Relaxed structures from a DFT study of these cases:
- the reaction O-H* + MoO2Cl2 → O-MoOCl2(OH)* at a full inhibitor layer of bis(dimethylamino)dimethylsilane (bound by SiMe2(NMe2)2 + H* → SiC4H12N* + C2H7N; 3.1 per nm²), less one molecule per cell, on amorphous Ta2O5 with 4.7 OH per nm²
- the reaction O-H* + MoO2Cl2 → O-MoO2Cl* + HCl at a full inhibitor layer of bis(dimethylamino)dimethylsilane (bound by SiMe2(NMe2)2 + H* → SiC4H12N* + C2H7N; 3.1 per nm²), less one molecule per cell, on amorphous Ta2O5 with 4.7 OH per nm²
- the reaction O-[C4H12NSi]* + MoO2Cl2 → O-MoO2Cl* + [C4H12NSi]Cl at a full inhibitor layer of bis(dimethylamino)dimethylsilane (bound by SiMe2(NMe2)2 + H* → SiC4H12N* + C2H7N; 3.1 per nm²), less one molecule per cell, on amorphous Ta2O5 with 4.7 OH per nm²
- the reaction O-[C4H12NSi]* + MoO2Cl2 → O-MoOCl2(O[C4H12NSi])* at a full inhibitor layer of bis(dimethylamino)dimethylsilane (bound by SiMe2(NMe2)2 + H* → SiC4H12N* + C2H7N; 3.1 per nm²) on amorphous Ta2O5 with 4.7 OH per nm²
- MoO2Cl2 adsorbed on a full inhibitor layer of bis(dimethylamino)dimethylsilane (bound by SiMe2(NMe2)2 + H* → SiC4H12N* + C2H7N; 3.1 per nm²), less one molecule per cell, on amorphous Ta2O5 with 4.7 OH per nm²
- the reaction O-H* + MoO2Cl2 → O-MoO2Cl* + HCl at a full inhibitor layer of bis(dimethylamino)dimethylsilane (bound by SiMe2(NMe2)2 + H* → SiC4H12N* + C2H7N; 3.1 per nm²) on amorphous Ta2O5 with 4.7 OH per nm²
- MoO2Cl2 adsorbed on a full inhibitor layer of bis(dimethylamino)dimethylsilane (bound by SiMe2(NMe2)2 + H* → SiC4H12N* + C2H7N; 3.1 per nm²) on amorphous Ta2O5 with 4.7 OH per nm²

They can include metastable forms and reference structures, such as a clean host or a free molecule. Learned potentials proposed many of the starting structures, and made any amorphous part.

A slab (C12H45N3O66Si3Ta24), relaxed in r2SCAN+rVV10 with the first 49 atoms held:
153
Lattice="11.1278 0 0 -0.443 11.4116 0 0 0 30" pbc="T T F"
H 3.724 9.519 6
H 2.882 7.387 6.176
O 2.842 9.295 6.318
O 2.924 6.495 6.567
H 0.595 9.244 6.573
H 1.854 0.684 7.546
O 0.745 9.534 7.479
H 6.773 5.905 7.679
O 9.882 7.999 7.74
O 7.698 6.181 7.752
O 4.599 10.291 7.785
O 2.536 0.328 8.125
O 4.84 5.154 8.054
Ta 2.679 9.712 8.248
Ta 3.183 6.081 8.387
O 7.596 0.341 8.471
O 9.711 10.951 8.577
H 5.228 4.593 8.747
O 1.61 5.16 8.701
O 10.525 2.332 8.774
O 10.202 5.142 8.752
Ta 9.133 6.652 8.841
O 3.209 7.957 8.753
Ta 5.841 0.005 9.033
O 1.934 2.64 8.963
Ta 10.502 9.309 9.037
O 4.866 1.625 9.154
Ta 9.224 1.087 9.33
Ta 0.371 3.85 9.551
O 7.918 2.576 9.663
O 1.227 9.525 9.707
Ta 3.028 1.444 9.814
O 8.508 8.423 9.819
O 3.427 10.754 9.916
O -0.254 7.551 10.129
O 3.652 5.793 10.381
O 8.093 5.995 10.474
O 5.946 4.169 10.618
O 5.814 10.594 10.649
Ta 7.89 4.029 10.814
O 9.86 3.814 10.904
O 9.649 0.663 11.041
O 5.704 8.032 10.97
O 10.435 9.963 11.014
O 1.763 1.004 11.234
O 3.557 2.826 11.165
O 1.224 3.877 11.188
Ta 7.494 7.897 11.373
O 2.809 8.551 11.393
Ta 4.328 4.615 11.554
Ta 0.806 8.436 11.553
Ta 4.374 9.502 11.608
Ta 0.226 0.002 12.212
O -0.045 2.028 12.534
O 1.294 6.79 12.455
O 7.716 9.4 12.469
O 3.777 11.17 12.526
O 8.007 3.534 12.594
Ta 1.948 2.716 12.708
O 10.253 8.083 12.738
O 1.011 10.002 12.707
O 5.37 5.547 12.867
Ta 10.053 3.595 12.973
O 2.924 4.605 12.959
O 9.987 5.437 12.982
O 7.71 6.824 12.993
O 4.773 8.926 13.357
O 3.554 2.264 13.667
O 9.701 11.104 13.688
O 1.595 0.874 13.782
O 0.785 3.903 13.829
Ta 1.768 5.856 14.046
Ta 3.439 0.346 14.075
Ta 9.653 7.002 14.096
Ta 8.188 10.173 14.172
O 6.714 11.333 14.173
Ta 6.5 5.94 14.315
O 3.025 7.085 14.569
O 9.43 3.129 14.737
O 8.657 8.477 14.94
O 0.151 6.639 14.953
O 2.879 10.042 14.993
O 8.33 5.648 15.139
O 6.257 4.264 15.213
Ta 4.136 8.621 15.214
O 5.649 7.177 15.312
O 4.774 0.802 15.451
Ta 7.983 3.678 15.811
O 2.22 4.882 15.802
H 1.768 4.036 15.871
Ta 6.45 0.192 16.013
O 5.47 9.758 15.963
H -0.065 11.32 15.992
O 7.347 1.979 16.144
H -0.114 9.565 16.146
O 8.054 10.783 16.185
C -0.27 10.501 16.688
H 2.943 5.325 17.047
O 3.52 8.13 17.017
H 7.328 8.482 17.131
H 0.655 6.865 17.271
H 5.266 6.226 17.351
Si 9.153 10.683 17.423
H 5.045 4.471 17.472
H 0.486 10.553 17.478
O 8.455 4.157 17.594
H 3.467 1.622 17.692
H 9.965 1.681 17.704
O 6.232 0.243 17.936
C 4.83 5.428 17.949
H 8.46 7.366 17.919
N 3.359 5.607 18.014
C 7.852 8.273 18.061
H 2.756 11.349 18.109
C 1.006 7.332 18.196
Si 2.849 7.368 18.249
H 0.619 8.353 18.207
H 8.5 3.475 18.273
C 9.579 0.893 18.358
C 3.513 0.903 18.516
N 8.656 9.411 18.47
H 8.557 1.14 18.656
H 3.112 3.654 18.765
H 7.099 8.052 18.832
H 6.113 3.088 18.922
H 1.672 4.686 18.881
C 2.756 4.661 18.979
H 5.249 5.443 18.955
H 0.57 6.806 19.048
Si 5.263 0.754 19.139
H 10.21 0.866 19.25
H 2.792 1.206 19.278
C 5.936 2.395 19.746
H 9.93 8.298 19.742
C 9.308 9.202 19.744
H 6.738 10.256 19.812
C 3.567 7.889 19.874
H 3.608 8.983 19.911
H 3.041 4.932 19.996
H 4.598 7.546 19.983
H 9.95 10.048 20.002
H 6.891 2.234 20.257
N 4.868 10.989 20.405
H 5.266 2.882 20.46
H 8.572 9.086 20.552
H 2.987 7.53 20.727
C 6.137 10.36 20.717
H 5.97 9.361 21.139
H 3.525 0.211 21.31
H 6.72 10.932 21.46
C 4.037 11.164 21.577
H 3.819 10.193 22.04
H 4.956 0.381 22.347

A slab (C12Cl2H45MoN3O68Si3Ta24), relaxed in r2SCAN+rVV10 with the first 49 atoms held:
158
Lattice="11.1278 0 0 -0.443 11.4116 0 0 0 30" pbc="T T F"
H 3.724 9.519 6
H 2.882 7.387 6.176
O 2.842 9.295 6.318
O 2.924 6.495 6.567
H 0.595 9.244 6.573
H 1.854 0.684 7.546
O 0.745 9.534 7.479
H 6.773 5.905 7.679
O 9.882 7.999 7.74
O 7.698 6.181 7.752
O 4.599 10.291 7.785
O 2.536 0.328 8.125
O 4.84 5.154 8.054
Ta 2.679 9.712 8.248
Ta 3.183 6.081 8.387
O 7.596 0.341 8.471
O 9.711 10.951 8.577
H 5.228 4.593 8.747
O 1.61 5.16 8.701
O 10.525 2.332 8.774
O 10.202 5.142 8.752
Ta 9.133 6.652 8.841
O 3.209 7.957 8.753
Ta 5.841 0.005 9.033
O 1.934 2.64 8.963
Ta 10.502 9.309 9.037
O 4.866 1.625 9.154
Ta 9.224 1.087 9.33
Ta 0.371 3.85 9.551
O 7.918 2.576 9.663
O 1.227 9.525 9.707
Ta 3.028 1.444 9.814
O 8.508 8.423 9.819
O 3.427 10.754 9.916
O -0.254 7.551 10.129
O 3.652 5.793 10.381
O 8.093 5.995 10.474
O 5.946 4.169 10.618
O 5.814 10.594 10.649
Ta 7.89 4.029 10.814
O 9.86 3.814 10.904
O 9.649 0.663 11.041
O 5.704 8.032 10.97
O 10.435 9.963 11.014
O 1.763 1.004 11.234
O 3.557 2.826 11.165
O 1.224 3.877 11.188
Ta 7.494 7.897 11.373
O 2.809 8.551 11.393
Ta 4.324 4.61 11.552
Ta 0.808 8.43 11.557
Ta 4.374 9.502 11.601
Ta -0.219 11.41 12.216
O -0.044 2.024 12.531
O 1.298 6.793 12.468
O 7.705 9.392 12.489
O 3.768 11.156 12.532
O 8.005 3.553 12.592
Ta 1.948 2.711 12.717
O 10.258 8.083 12.737
O 1.016 10.003 12.706
O 5.382 5.516 12.87
Ta 10.062 3.601 12.955
O 2.927 4.596 12.97
O 9.998 5.44 12.992
O 7.725 6.817 12.991
O 4.797 8.916 13.337
O 3.551 2.238 13.659
O 9.703 11.088 13.696
O 1.58 0.867 13.788
O 0.779 3.9 13.833
Ta 3.417 0.319 14.079
Ta 1.778 5.854 14.063
Ta 9.669 7.011 14.108
Ta 8.18 10.182 14.187
O 6.755 11.406 14.175
Ta 6.538 5.905 14.296
O 3.058 7.075 14.556
O 9.391 3.083 14.698
O 8.679 8.483 14.947
O 0.164 6.658 14.963
O 2.897 10.01 15
O 8.36 5.628 15.15
O 6.307 4.214 15.201
Ta 4.174 8.601 15.191
O 5.689 7.142 15.282
O 4.76 0.791 15.44
Ta 8.014 3.649 15.819
O 2.192 4.929 15.83
O 5.529 9.752 15.874
Ta 6.439 0.196 16.005
H 1.599 4.192 16.019
O 7.349 1.971 16.225
O 8.014 10.758 16.215
H 0.202 0.113 16.25
H -0.105 9.762 16.298
C -0.373 10.644 16.887
O 3.685 8.107 17.018
H 7.266 8.312 17.006
H 2.811 5.394 17.133
H 5.193 5.947 17.158
H 4.763 4.244 17.412
Cl 0.064 3.083 17.459
Si 9.007 10.598 17.532
O 8.527 4.122 17.619
H 3.427 1.682 17.652
H 8.475 7.193 17.666
H 0.726 7.403 17.726
H 0.339 10.731 17.711
C 4.734 5.243 17.849
O 6.138 0.167 17.921
C 7.822 8.047 17.902
H 3.077 0.003 18.024
H 8.807 1.475 18.137
N 3.318 5.63 18.067
Si 3.113 7.44 18.351
N 8.567 9.179 18.406
C 3.43 0.944 18.459
C 1.32 7.787 18.56
H 1.198 8.873 18.574
C 9.203 0.631 18.708
H 7.104 7.71 18.665
H 2.733 3.746 18.824
H 5.269 5.253 18.799
H 6.285 2.91 18.878
Mo 9.764 4.133 19.018
Si 5.157 0.71 19.097
C 2.701 4.794 19.12
O 10.323 5.697 19.087
H 10.144 0.921 19.174
H 2.707 1.267 19.212
H 1.664 5.087 19.258
H 8.484 0.38 19.486
H 0.914 7.396 19.492
C 5.922 2.314 19.721
H 9.841 8.069 19.672
C 9.169 8.935 19.698
H 5.136 7.511 19.782
C 4.089 7.806 19.871
H 6.582 10.146 19.899
H 4.072 8.891 20.019
H 9.745 9.801 20.034
H 3.243 4.924 20.058
H 7.631 3.496 20.203
H 6.766 1.993 20.344
H 5.249 2.917 20.333
O 8.373 4.125 20.257
N 4.728 10.983 20.401
H 8.401 8.729 20.458
Cl -0.001 3.096 20.615
H 3.662 7.329 20.756
C 6.005 10.41 20.788
H 3.349 0.221 21.223
H 5.844 9.497 21.372
H 6.608 11.09 21.413
C 3.858 11.205 21.541
H 3.645 10.255 22.046
H 4.746 0.468 22.29

A slab (C12Cl2H45MoN3O68Si3Ta24), relaxed in r2SCAN+rVV10 with the first 49 atoms held:
158
Lattice="11.1278 0 0 -0.443 11.4116 0 0 0 30" pbc="T T F"
H 3.724 9.519 6
H 2.882 7.387 6.176
O 2.842 9.295 6.318
O 2.924 6.495 6.567
H 0.595 9.244 6.573
H 1.854 0.684 7.546
O 0.745 9.534 7.479
H 6.773 5.905 7.679
O 9.882 7.999 7.74
O 7.698 6.181 7.752
O 4.599 10.291 7.785
O 2.536 0.328 8.125
O 4.84 5.154 8.054
Ta 2.679 9.712 8.248
Ta 3.183 6.081 8.387
O 7.596 0.341 8.471
O 9.711 10.951 8.577
H 5.228 4.593 8.747
O 1.61 5.16 8.701
O 10.525 2.332 8.774
O 10.202 5.142 8.752
Ta 9.133 6.652 8.841
O 3.209 7.957 8.753
Ta 5.841 0.005 9.033
O 1.934 2.64 8.963
Ta 10.502 9.309 9.037
O 4.866 1.625 9.154
Ta 9.224 1.087 9.33
Ta 0.371 3.85 9.551
O 7.918 2.576 9.663
O 1.227 9.525 9.707
Ta 3.028 1.444 9.814
O 8.508 8.423 9.819
O 3.427 10.754 9.916
O -0.254 7.551 10.129
O 3.652 5.793 10.381
O 8.093 5.995 10.474
O 5.946 4.169 10.618
O 5.814 10.594 10.649
Ta 7.89 4.029 10.814
O 9.86 3.814 10.904
O 9.649 0.663 11.041
O 5.704 8.032 10.97
O 10.435 9.963 11.014
O 1.763 1.004 11.234
O 3.557 2.826 11.165
O 1.224 3.877 11.188
Ta 7.494 7.897 11.373
O 2.809 8.551 11.393
Ta 0.812 8.459 11.541
Ta 4.329 4.611 11.551
Ta 4.381 9.497 11.617
Ta 0.218 0.009 12.222
O 1.31 6.783 12.44
O -0.04 2.03 12.534
O 7.715 9.39 12.487
O 3.776 11.159 12.535
O 8.01 3.557 12.593
Ta 1.96 2.702 12.72
O 10.289 8.08 12.746
O 1.018 10.012 12.699
O 5.386 5.527 12.858
Ta 10.065 3.603 12.956
O 2.936 4.585 12.979
O 10.023 5.441 12.974
O 7.736 6.813 12.984
O 4.784 8.902 13.342
O 3.555 2.232 13.664
O 9.698 11.097 13.697
O 1.582 0.865 13.784
O 0.794 3.901 13.849
Ta 1.747 5.859 13.995
Ta 3.422 0.307 14.086
Ta 9.669 7.003 14.102
Ta 8.178 10.179 14.191
O 6.736 11.368 14.192
Ta 6.539 5.906 14.294
O 3.05 7.02 14.548
O 9.395 3.082 14.691
O 8.681 8.471 14.931
O 0.168 6.63 14.958
O 2.879 9.991 14.977
O 8.361 5.622 15.129
O 6.3 4.208 15.177
Ta 4.14 8.57 15.218
O 5.683 7.142 15.276
O 4.754 0.765 15.456
Ta 7.997 3.626 15.803
O 2.167 4.881 15.895
O 5.483 9.729 15.917
Ta 6.428 0.159 16.039
O 7.352 1.945 16.2
H 1.501 4.23 16.157
H -0.172 9.582 16.243
O 8.003 10.713 16.224
H -0.189 11.35 16.262
H 2.57 5.289 16.786
C -0.38 10.455 16.866
O 3.59 8.075 16.988
H 7.329 8.123 17.002
H 5.102 5.833 17.095
H 4.587 4.164 17.379
Cl 0.029 3.08 17.473
H 8.785 7.223 17.47
Si 9.007 10.505 17.533
O 8.496 4.138 17.588
H 3.502 1.721 17.712
H 0.34 10.453 17.687
C 4.63 5.167 17.816
C 7.992 7.893 17.833
O 6.156 0.185 17.948
H 8.872 1.393 18.133
N 3.27 5.641 18.115
H 0.774 7.708 18.131
H 3.079 0.092 18.224
Si 3.212 7.394 18.405
N 8.515 9.108 18.426
C 3.498 1.042 18.57
H 7.425 7.335 18.59
C 9.278 0.548 18.695
H 5.249 5.132 18.723
H 6.331 2.979 18.831
H 2.589 3.782 18.838
O 10.407 5.783 18.912
C 1.511 7.916 18.908
Mo 9.741 4.263 18.974
H 10.241 0.841 19.112
H 1.533 8.998 19.067
Si 5.238 0.775 19.16
C 2.673 4.818 19.171
H 2.827 1.46 19.323
H 1.674 5.177 19.411
H 5.468 7.615 19.404
H 8.592 0.326 19.511
C 6.077 2.37 19.703
C 4.444 7.834 19.712
H 9.963 8.167 19.662
C 9.129 8.878 19.721
H 1.175 7.456 19.838
H 4.382 8.91 19.898
H 6.693 10.258 20.034
H 3.279 4.833 20.088
H 9.51 9.81 20.144
H 6.996 2.066 20.217
H 7.593 3.853 20.208
O 8.338 4.48 20.185
H 5.458 2.955 20.39
H 8.394 8.464 20.423
N 4.811 11.063 20.471
Cl 10.949 3.165 20.627
H 4.243 7.307 20.649
C 6.084 10.515 20.903
H 3.347 0.161 21.191
H 5.918 9.595 21.473
C 3.851 11.171 21.552
H 6.65 11.204 21.551
H 3.653 10.18 21.979
H 4.648 0.403 22.373

A slab (C12Cl2H45MoN3O68Si3Ta24), relaxed in r2SCAN+rVV10 with the first 49 atoms held:
158
Lattice="11.1278 0 0 -0.443 11.4116 0 0 0 30" pbc="T T F"
H 3.724 9.519 6
H 2.882 7.387 6.176
O 2.842 9.295 6.318
O 2.924 6.495 6.567
H 0.595 9.244 6.573
H 1.854 0.684 7.546
O 0.745 9.534 7.479
H 6.773 5.905 7.679
O 9.882 7.999 7.74
O 7.698 6.181 7.752
O 4.599 10.291 7.785
O 2.536 0.328 8.125
O 4.84 5.154 8.054
Ta 2.679 9.712 8.248
Ta 3.183 6.081 8.387
O 7.596 0.341 8.471
O 9.711 10.951 8.577
H 5.228 4.593 8.747
O 1.61 5.16 8.701
O 10.525 2.332 8.774
O 10.202 5.142 8.752
Ta 9.133 6.652 8.841
O 3.209 7.957 8.753
Ta 5.841 0.005 9.033
O 1.934 2.64 8.963
Ta 10.502 9.309 9.037
O 4.866 1.625 9.154
Ta 9.224 1.087 9.33
Ta 0.371 3.85 9.551
O 7.918 2.576 9.663
O 1.227 9.525 9.707
Ta 3.028 1.444 9.814
O 8.508 8.423 9.819
O 3.427 10.754 9.916
O -0.254 7.551 10.129
O 3.652 5.793 10.381
O 8.093 5.995 10.474
O 5.946 4.169 10.618
O 5.814 10.594 10.649
Ta 7.89 4.029 10.814
O 9.86 3.814 10.904
O 9.649 0.663 11.041
O 5.704 8.032 10.97
O 10.435 9.963 11.014
O 1.763 1.004 11.234
O 3.557 2.826 11.165
O 1.224 3.877 11.188
Ta 7.494 7.897 11.373
O 2.809 8.551 11.393
Ta 4.342 4.624 11.548
Ta 0.815 8.472 11.535
Ta 4.383 9.502 11.65
Ta 0.227 0.014 12.214
O 1.307 6.76 12.402
O 7.754 9.406 12.437
O 3.805 11.232 12.535
O -0.046 2.036 12.555
O 8.007 3.523 12.589
Ta 1.943 2.714 12.702
O 1.015 10.009 12.697
O 10.318 8.092 12.803
O 2.913 4.612 12.896
O 9.984 5.456 12.931
O 5.363 5.56 12.88
Ta 10.049 3.606 12.986
O 7.713 6.826 12.981
O 4.723 8.954 13.398
O 1.639 0.877 13.744
O 9.709 11.115 13.679
O 3.508 2.363 13.808
O 0.808 3.925 13.829
Ta 1.749 5.869 13.946
Ta 3.5 0.383 14.106
Ta 9.666 6.961 14.102
Ta 8.22 10.123 14.171
O 6.669 11.168 14.207
Ta 6.476 6.002 14.337
O 2.955 7.105 14.568
O 9.429 3.217 14.732
O 8.591 8.413 14.912
O 0.169 6.502 14.96
O 2.865 10.098 15.006
H 3.282 3.777 15.064
O 8.308 5.668 15.108
O 6.193 4.352 15.253
O 5.587 7.234 15.318
Ta 4.057 8.621 15.326
O 4.862 0.8 15.446
H -0.076 9.841 15.372
O 2.864 4.551 15.505
Ta 7.934 3.705 15.81
Ta 6.524 0.154 16.047
H 10.98 1.466 15.994
O 7.35 1.969 15.994
H 3.575 4.999 15.98
O 8.154 10.786 16.146
O 5.354 9.784 16.159
C -0.301 9.742 16.437
H 10.558 8.704 16.643
C 10.592 1.258 16.995
O 3.332 8.084 17.009
H 0.641 9.935 16.954
H 2.333 1.145 17.059
Si 9.535 10.924 17.097
H 9.785 1.954 17.209
H 1.225 5.749 17.386
H 2.955 11.176 17.365
O 8.375 4.152 17.556
H 0.254 1.462 17.716
C 2.757 0.506 17.838
O 6.519 0.378 18.006
Cl 4.737 2.95 17.996
H 2.688 4.919 17.957
H 5.66 7.649 17.97
H 7.844 8.954 18.045
C 1.997 5.736 18.16
H 8.448 3.486 18.286
H 1.484 11.399 18.321
Si 2.805 7.399 18.41
H 5.697 5.998 18.636
N 9.073 10.525 18.702
H 0.498 8.166 18.793
H 4.415 10.319 18.768
C 5.515 7.059 18.874
C 8.419 9.247 18.926
Si 3.612 1.564 19.082
H 1.497 5.502 19.106
H 1.617 9.499 19.053
O 8.424 2.074 19.153
C 1.473 8.432 19.206
H 9.133 8.44 19.153
H 1.76 3.096 19.427
N 4.192 7.29 19.433
Mo 6.997 1.226 19.602
H 6.28 7.358 19.599
H 10.683 0.561 19.673
H 7.727 9.327 19.772
C 4.24 10.524 19.819
C 9.873 10.958 19.835
H -0.399 10.293 20.025
N 4.697 0.577 20.114
C 2.423 2.547 20.099
H 3.289 10.089 20.126
H 1.431 8.251 20.284
H 5.033 10.045 20.394
H 4.229 5.539 20.641
H 1.808 1.904 20.733
H 2.936 3.274 20.73
C 4.035 6.621 20.712
H 9.257 10.973 20.739
O 7.449 0.085 20.755
Cl 6.328 3.087 20.895
H 3.026 6.759 21.107
H 4.737 7.031 21.449
C 4.408 0.704 21.566
H 3.454 0.221 21.804
H 4.375 1.743 21.869
H 5.2 0.202 22.123

A slab (C8ClH33MoN2O68Si2Ta24), relaxed in r2SCAN+rVV10 with the first 49 atoms held:
139
Lattice="11.1278 0 0 -0.443 11.4116 0 0 0 30" pbc="T T F"
H 3.724 9.519 6
H 2.882 7.387 6.176
O 2.842 9.295 6.318
O 2.924 6.495 6.567
H 0.595 9.244 6.573
H 1.854 0.684 7.546
O 0.745 9.534 7.479
H 6.773 5.905 7.679
O 9.882 7.999 7.74
O 7.698 6.181 7.752
O 4.599 10.291 7.785
O 2.536 0.328 8.125
O 4.84 5.154 8.054
Ta 2.679 9.712 8.248
Ta 3.183 6.081 8.387
O 7.596 0.341 8.471
O 9.711 10.951 8.577
H 5.228 4.593 8.747
O 1.61 5.16 8.701
O 10.525 2.332 8.774
O 10.202 5.142 8.752
Ta 9.133 6.652 8.841
O 3.209 7.957 8.753
Ta 5.841 0.005 9.033
O 1.934 2.64 8.963
Ta 10.502 9.309 9.037
O 4.866 1.625 9.154
Ta 9.224 1.087 9.33
Ta 0.371 3.85 9.551
O 7.918 2.576 9.663
O 1.227 9.525 9.707
Ta 3.028 1.444 9.814
O 8.508 8.423 9.819
O 3.427 10.754 9.916
O -0.254 7.551 10.129
O 3.652 5.793 10.381
O 8.093 5.995 10.474
O 5.946 4.169 10.618
O 5.814 10.594 10.649
Ta 7.89 4.029 10.814
O 9.86 3.814 10.904
O 9.649 0.663 11.041
O 5.704 8.032 10.97
O 10.435 9.963 11.014
O 1.763 1.004 11.234
O 3.557 2.826 11.165
O 1.224 3.877 11.188
Ta 7.494 7.897 11.373
O 2.809 8.551 11.393
Ta 4.337 4.614 11.548
Ta 0.817 8.471 11.528
Ta 4.382 9.51 11.627
Ta 0.23 0.016 12.21
O 1.28 6.733 12.349
O 7.756 9.409 12.443
O 3.779 11.212 12.53
O -0.054 2.036 12.552
O 8.003 3.537 12.593
Ta 1.942 2.717 12.718
O 1.024 10.015 12.689
O 10.317 8.088 12.788
O 5.39 5.52 12.869
Ta 10.041 3.6 12.994
O 2.936 4.601 12.953
O 9.997 5.447 12.96
O 7.728 6.833 12.989
O 4.779 8.964 13.353
O 9.739 11.086 13.702
O 1.599 0.872 13.759
O 3.513 2.31 13.757
O 0.805 3.924 13.84
Ta 1.733 5.889 13.915
Ta 3.446 0.347 14.095
Ta 9.669 6.979 14.107
Ta 8.222 10.144 14.162
O 6.714 11.276 14.161
Ta 6.504 5.948 14.325
O 2.975 7.132 14.433
O 9.41 3.16 14.735
O 8.641 8.452 14.931
O 0.184 6.562 14.953
O 2.856 10.056 14.994
O 8.336 5.656 15.123
Ta 4.091 8.598 15.248
O 6.23 4.318 15.283
O 5.618 7.2 15.263
O 4.779 0.805 15.466
H 3.198 4.011 15.469
O 2.663 4.776 15.736
Ta 7.964 3.689 15.856
Ta 6.465 0.171 15.969
H 10.957 1.355 16.028
H -0.04 9.766 16.012
O 5.426 9.759 15.992
O 7.332 1.974 16.13
O 8.149 10.832 16.133
H 3.218 5.314 16.322
O 3.455 7.981 16.918
C 10.625 9.662 17
C 10.687 1.213 17.079
H 10.211 8.657 17.069
Si 9.366 11.006 17.233
H 10.119 2.079 17.409
O 8.481 4.144 17.582
H 0.487 1.187 17.655
H 0.307 9.76 17.727
H 5.853 7.13 17.762
O 6.55 0.096 17.911
H 0.777 7.475 17.987
H 7.258 9.32 18.168
H 8.548 3.492 18.325
H 1.416 5.92 18.499
Si 3.166 7.669 18.509
H 6.176 5.606 18.604
C 5.695 6.586 18.695
C 1.443 6.993 18.704
H 8.741 8.701 18.933
N 8.582 10.829 18.858
N 4.273 6.423 18.96
C 7.972 9.478 18.975
H 2.699 10.042 19.07
H 4.415 9.681 19.181
O 8.582 2.145 19.318
Mo 7.309 0.983 19.368
C 3.419 9.286 19.398
Cl 5.5 2.418 19.497
H 6.209 7.126 19.506
H 1.035 7.155 19.704
H 10.395 10.236 19.818
H 10.481 0.574 19.873
H 7.452 9.405 19.931
C 9.606 10.988 19.922
H 4.529 4.766 20.225
C 4.043 5.744 20.228
H 2.977 5.589 20.396
H 3.324 9.181 20.482
O 7.266 0.184 20.857
H 9.131 10.862 20.895
H 4.447 6.309 21.082

A slab (C12Cl2H45MoN3O68Si3Ta24), relaxed in r2SCAN+rVV10 with the first 49 atoms held:
158
Lattice="11.1278 0 0 -0.443 11.4116 0 0 0 30" pbc="T T F"
H 3.724 9.519 6
H 2.882 7.387 6.176
O 2.842 9.295 6.318
O 2.924 6.495 6.567
H 0.595 9.244 6.573
H 1.854 0.684 7.546
O 0.745 9.534 7.479
H 6.773 5.905 7.679
O 9.882 7.999 7.74
O 7.698 6.181 7.752
O 4.599 10.291 7.785
O 2.536 0.328 8.125
O 4.84 5.154 8.054
Ta 2.679 9.712 8.248
Ta 3.183 6.081 8.387
O 7.596 0.341 8.471
O 9.711 10.951 8.577
H 5.228 4.593 8.747
O 1.61 5.16 8.701
O 10.525 2.332 8.774
O 10.202 5.142 8.752
Ta 9.133 6.652 8.841
O 3.209 7.957 8.753
Ta 5.841 0.005 9.033
O 1.934 2.64 8.963
Ta 10.502 9.309 9.037
O 4.866 1.625 9.154
Ta 9.224 1.087 9.33
Ta 0.371 3.85 9.551
O 7.918 2.576 9.663
O 1.227 9.525 9.707
Ta 3.028 1.444 9.814
O 8.508 8.423 9.819
O 3.427 10.754 9.916
O -0.254 7.551 10.129
O 3.652 5.793 10.381
O 8.093 5.995 10.474
O 5.946 4.169 10.618
O 5.814 10.594 10.649
Ta 7.89 4.029 10.814
O 9.86 3.814 10.904
O 9.649 0.663 11.041
O 5.704 8.032 10.97
O 10.435 9.963 11.014
O 1.763 1.004 11.234
O 3.557 2.826 11.165
O 1.224 3.877 11.188
Ta 7.494 7.897 11.373
O 2.809 8.551 11.393
Ta 4.327 4.616 11.554
Ta 0.806 8.435 11.552
Ta 4.376 9.5 11.61
Ta 0.227 -0.001 12.214
O -0.042 2.025 12.537
O 1.292 6.79 12.458
O 7.708 9.398 12.475
O 3.784 11.166 12.534
O 8.007 3.533 12.591
Ta 1.952 2.713 12.709
O 10.248 8.081 12.733
O 1.008 9.998 12.709
O 5.371 5.55 12.862
Ta 10.054 3.594 12.969
O 2.923 4.605 12.961
O 9.989 5.435 12.984
O 7.711 6.821 12.991
O 4.777 8.914 13.355
O 3.56 2.263 13.669
O 9.698 11.103 13.685
O 1.604 0.87 13.783
O 0.784 3.901 13.828
Ta 1.764 5.855 14.048
Ta 3.451 0.346 14.084
Ta 9.65 7.004 14.094
Ta 8.182 10.179 14.177
O 6.729 11.357 14.189
Ta 6.509 5.93 14.309
O 3.024 7.081 14.574
O 9.419 3.124 14.729
O 8.655 8.475 14.939
O 0.146 6.641 14.958
O 2.893 10.036 14.996
O 8.33 5.654 15.146
O 6.271 4.23 15.173
Ta 4.146 8.613 15.214
O 5.651 7.152 15.316
O 4.788 0.797 15.458
Ta 7.974 3.651 15.811
O 2.202 4.88 15.805
H 1.748 4.035 15.877
O 5.493 9.743 15.948
H -0.08 11.275 15.942
Ta 6.457 0.182 16.045
H -0.121 9.523 16.13
O 7.357 1.966 16.222
O 8.057 10.769 16.198
C -0.268 10.468 16.657
O 3.546 8.122 17.021
H 2.912 5.327 17.051
H 7.389 8.427 17.115
H 0.66 6.928 17.297
H 5.256 6.134 17.353
H 0.505 10.54 17.428
Si 9.171 10.671 17.424
H 4.967 4.387 17.5
O 8.455 4.213 17.572
H 3.475 1.644 17.694
H 9.967 1.669 17.732
H 8.709 5.137 17.681
H 8.571 7.353 17.885
O 6.196 0.204 17.951
C 4.79 5.36 17.961
N 3.327 5.598 18.021
C 7.919 8.232 18.045
H 2.728 11.384 18.139
C 1.027 7.386 18.221
H 0.668 8.416 18.236
Si 2.874 7.373 18.26
C 9.627 0.856 18.381
C 3.504 0.939 18.53
N 8.677 9.387 18.472
H 8.635 1.113 18.758
H 2.994 3.654 18.773
H 7.18 7.96 18.814
H 6.271 3.028 18.916
H 1.594 4.736 18.853
C 2.673 4.676 18.976
H 5.208 5.368 18.968
H 0.591 6.871 19.078
Si 5.251 0.766 19.157
H 10.321 0.807 19.224
H 2.785 1.272 19.282
C 5.968 2.389 19.747
H 9.96 8.328 19.784
C 9.289 9.2 19.768
H 6.696 10.242 19.837
C 3.61 7.877 19.88
H 3.646 8.97 19.934
H 2.944 4.937 20
H 4.645 7.536 19.97
H 9.873 10.076 20.059
H 6.863 2.198 20.346
O 0.46 2.856 20.37
H 5.265 2.945 20.375
N 4.835 10.998 20.424
Cl 9.515 5.35 20.469
H 8.528 9.036 20.543
H 3.045 7.501 20.736
C 6.109 10.382 20.745
H 5.946 9.399 21.207
H 3.499 0.243 21.325
Mo 10.362 3.458 21.348
O 9.189 2.266 21.47
H 6.704 10.982 21.454
C 4.01 11.198 21.597
H 3.791 10.235 22.078
H 4.935 0.426 22.354
Cl 0.082 3.878 23.39
